Relaxed surfaces of Cu3Bi2In3Sn (P3m1)

Miller indices refer to the conventional cell with roughly a = 4.5 Å, c = 11.2 Å. A slab's termination, or an adsorbate's site, needn't be the most stable one. Unless it was free, the lattice is the bulk crystal's, which may come from another functional.

A (0001) slab (2 Bi, 3 Cu, 3 In and 1 Sn atoms), relaxed in r2SCAN with the first 5 atoms held:
9
Lattice="4.4334 0 0 -2.2167 3.8395 0 0 0 24.0598" pbc="T T F"
Bi 0 0 6.013
Cu 2.217 1.28 7.181
In 0 2.56 7.935
Sn 2.217 1.28 9.884
Cu 0 2.56 10.758
In 0 0 11.679
In 0 2.56 13.571
Cu 0 0 14.403
Bi 2.217 1.28 15.526

A (0001) slab with H added as an adsorbate (6 Bi, 9 Cu, 1 H, 9 In and 3 Sn atoms), relaxed in r2SCAN with the first 15 atoms held:
28
Lattice="0 7.6789 0 -6.6502 3.8395 0 0 0 24.0598" pbc="T T F"
Bi 0 0 6.013
Bi -2.217 3.839 6.013
Bi -4.433 7.679 6.013
Cu -2.217 1.28 7.181
Cu -4.433 5.119 7.181
Cu 0 5.119 7.181
In -4.433 2.56 7.935
In 0 2.56 7.935
In -2.217 6.399 7.935
Sn -2.217 1.28 9.884
Sn -4.433 5.119 9.884
Sn 0 5.119 9.884
Cu -4.433 2.56 10.758
Cu 0 2.56 10.758
Cu -2.217 6.399 10.758
In -0.017 0.01 11.736
In -2.204 3.841 11.702
In -4.429 7.667 11.702
In -4.431 2.558 13.515
In -6.588 6.387 13.571
In -2.175 6.351 13.571
Cu -2.157 3.762 14.409
Cu -4.337 7.666 14.409
Cu -6.625 3.825 14.461
Bi -4.335 5.083 15.537
Bi -6.57 8.892 15.537
H -0.707 0.408 15.837
Bi -2.444 1.411 15.795

A (0001) slab with H added as an adsorbate (6 Bi, 9 Cu, 1 H, 9 In and 3 Sn atoms), relaxed in r2SCAN with the first 15 atoms held:
28
Lattice="0 7.6789 0 -6.6502 3.8395 0 0 0 24.0598" pbc="T T F"
Bi 0 0 6.013
Bi -2.217 3.839 6.013
Bi -4.433 7.679 6.013
Cu -2.217 1.28 7.181
Cu -4.433 5.119 7.181
Cu 0 5.119 7.181
In -4.433 2.56 7.935
In 0 2.56 7.935
In -2.217 6.399 7.935
Sn -2.217 1.28 9.884
Sn -4.433 5.119 9.884
Sn 0 5.119 9.884
Cu -4.433 2.56 10.758
Cu 0 2.56 10.758
Cu -2.217 6.399 10.758
In -2.225 3.84 11.695
In -4.425 7.679 11.695
In 0 7.671 11.742
In 0 2.554 13.527
In -2.198 6.384 13.565
In -4.453 10.223 13.565
Cu -2.213 3.79 14.39
Cu -4.437 7.63 14.39
Cu 0 0.004 14.482
Bi 0 5.032 15.532
Bi -4.367 5.117 15.581
Bi -2.283 8.956 15.581
H 0 0.499 15.956

A (0001) slab (6 Bi, 9 Cu, 9 In and 3 Sn atoms), relaxed in r2SCAN with the first 15 atoms held:
27
Lattice="0 7.6789 0 -6.6502 3.8395 0 0 0 24.0598" pbc="T T F"
Bi 0 0 6.013
Bi -2.217 3.839 6.013
Bi -4.433 7.679 6.013
Cu -2.217 1.28 7.181
Cu -4.433 5.119 7.181
Cu 0 5.119 7.181
In -4.433 2.56 7.935
In 0 2.56 7.935
In -2.217 6.399 7.935
Sn -2.217 1.28 9.884
Sn -4.433 5.119 9.884
Sn 0 5.119 9.884
Cu -4.433 2.56 10.758
Cu 0 2.56 10.758
Cu -2.217 6.399 10.758
In -0.002 0.001 11.719
In -2.216 3.843 11.717
In -4.436 7.676 11.717
In -4.432 2.559 13.58
In -0.003 2.558 13.586
In -2.217 6.402 13.586
Cu -6.648 3.838 14.41
Cu -2.219 3.843 14.406
Cu -4.437 7.679 14.406
Bi -2.225 1.285 15.543
Bi -4.43 5.116 15.538
Bi -6.646 8.957 15.538
